Relaxed crystal structures

Mg5Hg3 (P63/mcm), relaxed in PBE:
{"group": "P6_3/mcm", "cell": {"a": 8.289, "c": 5.998}, "sites": [["Mg", "4d", "1/3", "2/3", 0], ["Mg", "6g", 0.2518, 0, 0.25], ["Hg", "6g", 0.6116, 0, 0.25]]}

Cs2Au2Hg (I4/mmm), relaxed in PBE:
{"group": "I4/mmm", "cell": {"a": 5.139, "c": 19.679}, "sites": [["Hg", "2a", 0, 0, 0], ["Au", "4e", 0, 0, 0.1524], ["Cs", "4e", 0, 0, 0.3419]]}

Cs2Au2Hg (Ibam), relaxed in PBE:
{"group": "Ibam", "cell": {"a": 7.922, "b": 15.126, "c": 7.393}, "sites": [["Hg", "4a", 0, 0, 0.25], ["Au", "8j", 0.2201, 0.112, 0], ["Cs", "8j", 0.193, 0.3575, 0]]}

Cs2Au2Hg (P-4m2), relaxed in PBE:
{"group": "P-4m2", "cell": {"a": 5.24, "c": 7.857}, "sites": [["Hg", "1a", 0, 0, 0], ["Au", "2g", 0, 0.5, 0.1995], ["Cs", "2g", 0, 0.5, 0.6873]]}

Rb2Au2Hg (Ibam), relaxed in PBE:
{"group": "Ibam", "cell": {"a": 8.026, "b": 14.212, "c": 7.059}, "sites": [["Hg", "4a", 0, 0, 0.25], ["Au", "8j", 0.2359, 0.1117, 0], ["Rb", "8j", 0.1821, 0.3588, 0]]}
